Relaxed structures from a DFT study of Mn on Co's site at the basal ⟨a⟩ edge dislocation in Co (P63/mmc)

They can include metastable forms and reference structures, such as a clean host or a free molecule. Learned potentials proposed many of the starting structures, and made any amorphous part.

The defect in the perfect supercell (Co255Mn, net moment 424.4 μB), relaxed in RPBE with the first 22 atoms held:
256
Lattice="20.1267 0 0 10.0633 16.312 0 0 0 8.7151" pbc="T T T"
Co 8.805 6.117 0.726
Co 11.321 6.117 0.726
Co 18.869 10.195 0.726
Co 21.385 10.195 0.726
Co 10.063 0 1.453
Co 10.063 4.078 1.453
Co 20.127 12.234 1.453
Co 10.063 2.039 2.905
Co 10.063 6.117 2.905
Co 20.127 10.195 2.905
Co 20.126 14.273 2.905
Co 8.805 6.117 5.084
Co 11.321 6.117 5.084
Co 18.869 10.195 5.084
Co 21.385 10.195 5.084
Co 10.063 0 5.81
Co 10.063 4.078 5.81
Co 20.127 12.234 5.81
Co 10.063 2.039 7.263
Co 10.063 6.117 7.263
Co 20.127 10.195 7.263
Co 20.126 14.273 7.263
Co 3.778 2.043 0.725
Co 6.291 2.039 0.727
Co 8.806 2.039 0.727
Co 11.321 2.039 0.727
Co 13.837 2.039 0.727
Co 16.349 2.043 0.725
Co 18.857 2.085 0.723
Co 21.397 2.084 0.723
Co 3.776 6.121 0.726
Co 6.29 6.117 0.727
Co 13.837 6.117 0.727
Co 16.351 6.121 0.726
Co 18.868 6.123 0.728
Co 21.387 6.123 0.727
Co 6.288 10.191 0.726
Co 8.804 10.189 0.727
Co 11.323 10.189 0.728
Co 13.84 10.191 0.726
Co 16.354 10.195 0.727
Co 23.9 10.195 0.727
Co 8.794 14.227 0.723
Co 11.334 14.227 0.723
Co 13.842 14.269 0.725
Co 16.355 14.273 0.728
Co 18.87 14.273 0.727
Co 21.385 14.273 0.727
Co 23.9 14.273 0.727
Co 26.413 14.269 0.725
Co 2.542 -0.001 1.449
Co 17.582 0 1.45
Mn -0.002 0 1.455
Co 5.032 0 1.451
Co 7.549 0 1.452
Co 12.576 0 1.451
Co 15.092 0 1.451
Co 5.032 4.08 1.452
Co 7.547 4.077 1.452
Co 12.577 4.078 1.452
Co 15.092 4.08 1.452
Co 17.604 4.087 1.455
Co 20.126 4.089 1.454
Co 22.646 4.087 1.455
Co 5.03 8.156 1.453
Co 7.545 8.154 1.452
Co 10.062 8.152 1.452
Co 12.578 8.154 1.452
Co 15.093 8.156 1.454
Co 17.609 8.158 1.452
Co 20.125 8.16 1.452
Co 22.642 8.158 1.452
Co 7.541 12.224 1.455
Co 10.062 12.223 1.454
Co 12.583 12.224 1.455
Co 15.096 12.232 1.452
Co 17.611 12.234 1.452
Co 22.641 12.234 1.452
Co 25.155 12.232 1.452
Co 2.507 2.031 2.903
Co 5.03 2.04 2.905
Co 7.548 2.039 2.906
Co 12.579 2.039 2.905
Co 15.097 2.041 2.905
Co 17.621 2.031 2.903
Co 20.127 2.084 2.922
Co 5.031 6.116 2.906
Co 7.548 6.115 2.905
Co 12.579 6.115 2.905
Co 15.096 6.116 2.906
Co 17.611 6.124 2.907
Co 20.127 6.123 2.909
Co 22.643 6.123 2.907
Co 7.547 10.189 2.907
Co 10.064 10.189 2.909
Co 12.58 10.188 2.907
Co 15.095 10.196 2.906
Co 17.611 10.197 2.905
Co 22.643 10.197 2.905
Co 25.159 10.196 2.906
Co 10.064 14.228 2.923
Co 12.571 14.281 2.903
Co 15.094 14.272 2.905
Co 17.611 14.273 2.906
Co 22.643 14.273 2.905
Co 25.161 14.272 2.905
Co 27.684 14.281 2.903
Co 3.779 -0.001 3.633
Co 6.29 0 3.63
Co 8.805 0 3.631
Co 11.32 0 3.631
Co 13.834 0 3.63
Co 16.345 0 3.633
Co 3.772 4.076 3.63
Co 6.288 4.077 3.631
Co 8.804 4.077 3.631
Co 11.32 4.077 3.631
Co 13.835 4.077 3.631
Co 16.352 4.077 3.63
Co 18.864 4.088 3.636
Co 21.387 4.088 3.636
Co 6.287 8.153 3.631
Co 8.803 8.154 3.631
Co 11.32 8.153 3.631
Co 13.836 8.153 3.631
Co 16.351 8.158 3.631
Co 18.867 8.158 3.631
Co 21.384 8.158 3.631
Co 23.899 8.158 3.631
Co 8.801 12.224 3.636
Co 11.323 12.224 3.636
Co 13.835 12.235 3.631
Co 16.352 12.234 3.631
Co 18.868 12.234 3.631
Co 21.383 12.234 3.631
Co 23.899 12.234 3.631
Co 26.416 12.235 3.63
Co 1.267 -0.001 3.658
Co 18.857 0 3.658
Co 3.773 2.041 5.083
Co 6.29 2.039 5.084
Co 8.806 2.039 5.084
Co 11.321 2.039 5.084
Co 13.837 2.039 5.083
Co 16.355 2.041 5.083
Co 18.87 2.045 5.094
Co 21.384 2.045 5.094
Co 3.774 6.118 5.084
Co 6.29 6.116 5.084
Co 13.837 6.116 5.084
Co 16.353 6.118 5.083
Co 18.869 6.122 5.088
Co 21.385 6.122 5.088
Co 6.29 10.194 5.083
Co 8.806 10.191 5.088
Co 11.321 10.19 5.088
Co 13.838 10.194 5.084
Co 16.353 10.196 5.084
Co 23.901 10.196 5.084
Co 8.807 14.267 5.094
Co 11.321 14.267 5.094
Co 13.836 14.271 5.083
Co 16.354 14.273 5.084
Co 18.87 14.273 5.084
Co 21.385 14.273 5.084
Co 23.901 14.273 5.083
Co 26.418 14.271 5.083
Co -0.001 0 5.816
Co 2.515 0 5.812
Co 5.032 0 5.81
Co 7.548 0 5.809
Co 12.577 0 5.809
Co 15.092 0 5.809
Co 17.609 0 5.812
Co 5.031 4.078 5.809
Co 7.547 4.077 5.809
Co 12.578 4.077 5.809
Co 15.093 4.078 5.809
Co 17.608 4.083 5.811
Co 20.125 4.08 5.813
Co 22.643 4.082 5.811
Co 5.03 8.156 5.81
Co 7.545 8.153 5.809
Co 10.062 8.153 5.809
Co 12.578 8.153 5.809
Co 15.093 8.156 5.81
Co 17.608 8.158 5.809
Co 20.125 8.159 5.809
Co 22.642 8.158 5.809
Co 7.545 12.229 5.811
Co 10.062 12.231 5.813
Co 12.58 12.229 5.811
Co 15.094 12.233 5.809
Co 17.61 12.234 5.809
Co 22.641 12.235 5.809
Co 25.157 12.233 5.809
Co 2.522 2.043 7.264
Co 5.035 2.041 7.262
Co 7.549 2.039 7.263
Co 12.578 2.039 7.263
Co 15.093 2.041 7.261
Co 17.606 2.043 7.263
Co 20.127 2.034 7.279
Co 5.033 6.117 7.262
Co 7.548 6.115 7.263
Co 12.579 6.115 7.263
Co 15.094 6.117 7.262
Co 17.609 6.123 7.263
Co 20.127 6.125 7.266
Co 22.645 6.122 7.264
Co 7.545 10.19 7.263
Co 10.064 10.188 7.266
Co 12.582 10.189 7.263
Co 15.097 10.195 7.262
Co 17.611 10.197 7.263
Co 22.643 10.197 7.263
Co 25.158 10.195 7.262
Co 10.064 14.278 7.279
Co 12.585 14.269 7.264
Co 15.098 14.271 7.262
Co 17.612 14.273 7.263
Co 22.642 14.273 7.263
Co 25.156 14.271 7.261
Co 27.669 14.269 7.263
Co 1.274 0 7.972
Co 3.782 0 7.986
Co 6.29 0 7.988
Co 8.805 0 7.989
Co 11.319 0 7.988
Co 13.834 0 7.987
Co 16.342 0 7.986
Co 18.85 0 7.972
Co 3.773 4.081 7.989
Co 6.289 4.078 7.988
Co 8.804 4.077 7.988
Co 11.319 4.077 7.988
Co 13.835 4.078 7.988
Co 16.35 4.082 7.989
Co 18.865 4.088 7.986
Co 21.385 4.088 7.986
Co 6.287 8.154 7.989
Co 8.803 8.153 7.988
Co 11.32 8.153 7.988
Co 13.836 8.154 7.989
Co 16.351 8.158 7.989
Co 18.866 8.158 7.988
Co 21.384 8.158 7.988
Co 23.899 8.158 7.988
Co 8.802 12.223 7.986
Co 11.322 12.223 7.986
Co 13.837 12.23 7.989
Co 16.353 12.233 7.988
Co 18.868 12.234 7.989
Co 21.383 12.234 7.988
Co 23.898 12.233 7.988
Co 26.414 12.23 7.989

The defect in the perfect supercell (Co255Mn, net moment 416.6 μB), relaxed in RPBE with the first 22 atoms held:
256
Lattice="20.1267 0 0 10.0633 16.312 0 0 0 8.7151" pbc="T T T"
Co 8.805 6.117 0.726
Co 11.321 6.117 0.726
Co 18.869 10.195 0.726
Co 21.385 10.195 0.726
Co 10.063 0 1.453
Co 10.063 4.078 1.453
Co 20.127 12.234 1.453
Co 10.063 2.039 2.905
Co 10.063 6.117 2.905
Co 20.127 10.195 2.905
Co 20.126 14.273 2.905
Co 8.805 6.117 5.084
Co 11.321 6.117 5.084
Co 18.869 10.195 5.084
Co 21.385 10.195 5.084
Co 10.063 0 5.81
Co 10.063 4.078 5.81
Co 20.127 12.234 5.81
Co 10.063 2.039 7.263
Co 10.063 6.117 7.263
Co 20.127 10.195 7.263
Co 20.126 14.273 7.263
Co 1.268 2.046 0.724
Co 3.779 2.039 0.729
Co 6.292 2.039 0.727
Co 8.807 2.04 0.727
Co 11.321 2.04 0.726
Co 13.835 2.039 0.727
Co 16.348 2.039 0.729
Co 18.86 2.046 0.723
Co 3.773 6.116 0.727
Co 6.29 6.117 0.727
Co 13.837 6.117 0.727
Co 16.354 6.116 0.727
Co 18.869 6.117 0.727
Co 21.385 6.117 0.727
Co 6.29 10.197 0.727
Co 8.805 10.195 0.727
Co 11.322 10.195 0.727
Co 13.837 10.197 0.728
Co 16.354 10.195 0.727
Co 23.901 10.195 0.727
Co 11.331 14.267 0.723
Co 13.843 14.273 0.729
Co 16.356 14.273 0.727
Co 18.87 14.272 0.727
Co 21.385 14.272 0.726
Co 23.899 14.273 0.726
Co 26.412 14.273 0.728
Co 28.923 14.267 0.723
Co 2.529 0 1.446
Co 17.596 0 1.446
Mn -0.001 0.001 1.456
Co 5.038 0 1.452
Co 7.551 0 1.452
Co 12.574 0 1.452
Co 15.087 0 1.453
Co 2.515 4.072 1.452
Co 5.032 4.078 1.452
Co 7.547 4.078 1.452
Co 12.578 4.078 1.452
Co 15.093 4.078 1.451
Co 17.609 4.072 1.452
Co 20.125 4.086 1.452
Co 5.03 8.156 1.451
Co 7.546 8.156 1.452
Co 10.062 8.157 1.452
Co 12.578 8.156 1.452
Co 15.093 8.156 1.451
Co 17.609 8.155 1.452
Co 20.125 8.154 1.452
Co 22.641 8.155 1.452
Co 10.062 12.225 1.452
Co 12.578 12.239 1.452
Co 15.095 12.234 1.451
Co 17.61 12.233 1.452
Co 22.641 12.233 1.452
Co 25.156 12.234 1.451
Co 27.673 12.239 1.452
Co 2.517 2.036 2.907
Co 5.033 2.04 2.906
Co 7.548 2.039 2.906
Co 12.579 2.039 2.905
Co 15.094 2.04 2.906
Co 17.611 2.036 2.907
Co 20.127 2.045 2.918
Co 5.032 6.117 2.906
Co 7.548 6.117 2.905
Co 12.579 6.117 2.906
Co 15.095 6.117 2.906
Co 17.612 6.117 2.906
Co 20.127 6.117 2.906
Co 22.642 6.117 2.906
Co 7.548 10.195 2.906
Co 10.064 10.195 2.907
Co 12.579 10.195 2.906
Co 15.095 10.195 2.906
Co 17.611 10.195 2.906
Co 22.643 10.195 2.905
Co 25.159 10.195 2.906
Co 10.064 14.266 2.917
Co 12.58 14.276 2.907
Co 15.097 14.272 2.906
Co 17.612 14.273 2.905
Co 22.642 14.273 2.905
Co 25.158 14.273 2.906
Co 27.674 14.276 2.907
Co 1.258 -0.001 3.648
Co 3.776 0 3.629
Co 6.29 0 3.63
Co 8.805 0 3.632
Co 11.319 0 3.632
Co 13.834 0 3.63
Co 16.348 0 3.629
Co 18.866 -0.001 3.647
Co 3.772 4.078 3.63
Co 6.288 4.078 3.631
Co 8.804 4.078 3.631
Co 11.32 4.078 3.631
Co 13.836 4.078 3.63
Co 16.352 4.078 3.63
Co 18.868 4.072 3.631
Co 21.383 4.072 3.631
Co 6.288 8.156 3.63
Co 8.803 8.156 3.631
Co 11.32 8.156 3.631
Co 13.835 8.156 3.63
Co 16.351 8.156 3.63
Co 18.867 8.155 3.631
Co 21.383 8.155 3.631
Co 23.899 8.155 3.63
Co 8.804 12.24 3.631
Co 11.319 12.239 3.632
Co 13.835 12.234 3.63
Co 16.352 12.234 3.63
Co 18.868 12.233 3.631
Co 21.384 12.234 3.631
Co 23.899 12.234 3.63
Co 26.415 12.233 3.63
Co 1.26 2.038 5.089
Co 3.776 2.038 5.083
Co 6.291 2.039 5.085
Co 8.807 2.039 5.084
Co 11.321 2.039 5.084
Co 13.837 2.039 5.084
Co 16.352 2.038 5.083
Co 18.867 2.038 5.089
Co 3.774 6.117 5.085
Co 6.29 6.118 5.085
Co 13.837 6.118 5.084
Co 16.353 6.117 5.085
Co 18.869 6.115 5.084
Co 21.385 6.115 5.084
Co 6.29 10.195 5.085
Co 8.806 10.197 5.085
Co 11.321 10.197 5.085
Co 13.838 10.195 5.085
Co 16.354 10.194 5.085
Co 23.9 10.194 5.084
Co 8.804 14.274 5.089
Co 11.324 14.274 5.089
Co 13.839 14.274 5.084
Co 16.355 14.273 5.085
Co 18.87 14.273 5.084
Co 21.385 14.273 5.084
Co 23.9 14.273 5.084
Co 26.415 14.273 5.083
Co -0.001 0 5.815
Co 2.52 0 5.811
Co 5.032 0 5.809
Co 7.548 0 5.81
Co 12.577 0 5.809
Co 15.092 0 5.808
Co 17.604 -0.001 5.81
Co 2.515 4.077 5.81
Co 5.031 4.078 5.809
Co 7.547 4.078 5.809
Co 12.578 4.078 5.809
Co 15.093 4.078 5.808
Co 17.609 4.077 5.81
Co 20.125 4.076 5.812
Co 5.03 8.156 5.809
Co 7.546 8.157 5.81
Co 10.062 8.157 5.809
Co 12.577 8.157 5.809
Co 15.093 8.156 5.809
Co 17.61 8.154 5.809
Co 20.125 8.154 5.809
Co 22.641 8.154 5.809
Co 10.062 12.235 5.812
Co 12.579 12.235 5.81
Co 15.094 12.234 5.809
Co 17.61 12.233 5.809
Co 22.641 12.233 5.809
Co 25.157 12.234 5.809
Co 27.672 12.235 5.81
Co 2.52 2.038 7.262
Co 5.034 2.039 7.263
Co 7.549 2.039 7.263
Co 12.578 2.039 7.263
Co 15.094 2.039 7.263
Co 17.608 2.038 7.262
Co 20.127 2.037 7.266
Co 5.032 6.117 7.263
Co 7.548 6.118 7.263
Co 12.579 6.118 7.263
Co 15.095 6.117 7.263
Co 17.611 6.115 7.264
Co 20.127 6.117 7.264
Co 22.643 6.115 7.264
Co 7.548 10.197 7.264
Co 10.064 10.195 7.264
Co 12.579 10.196 7.264
Co 15.096 10.195 7.263
Co 17.611 10.194 7.263
Co 22.643 10.194 7.263
Co 25.159 10.195 7.263
Co 10.064 14.275 7.266
Co 12.583 14.274 7.262
Co 15.098 14.273 7.263
Co 17.613 14.273 7.263
Co 22.642 14.273 7.263
Co 25.157 14.273 7.263
Co 27.671 14.274 7.262
Co 1.271 0.001 7.983
Co 3.78 0 7.989
Co 6.291 0 7.989
Co 8.806 0 7.988
Co 11.319 0 7.988
Co 13.833 0 7.989
Co 16.344 0 7.988
Co 18.854 0 7.982
Co 3.774 4.077 7.988
Co 6.289 4.078 7.988
Co 8.804 4.078 7.988
Co 11.32 4.078 7.988
Co 13.835 4.078 7.988
Co 16.35 4.077 7.988
Co 18.867 4.072 7.989
Co 21.384 4.072 7.989
Co 6.288 8.156 7.988
Co 8.804 8.156 7.988
Co 11.319 8.156 7.988
Co 13.836 8.157 7.988
Co 16.351 8.155 7.988
Co 18.867 8.155 7.988
Co 21.383 8.155 7.988
Co 23.899 8.155 7.988
Co 8.804 12.239 7.989
Co 11.32 12.239 7.989
Co 13.837 12.235 7.988
Co 16.352 12.233 7.988
Co 18.868 12.233 7.988
Co 21.383 12.233 7.988
Co 23.898 12.234 7.988
Co 26.414 12.235 7.988
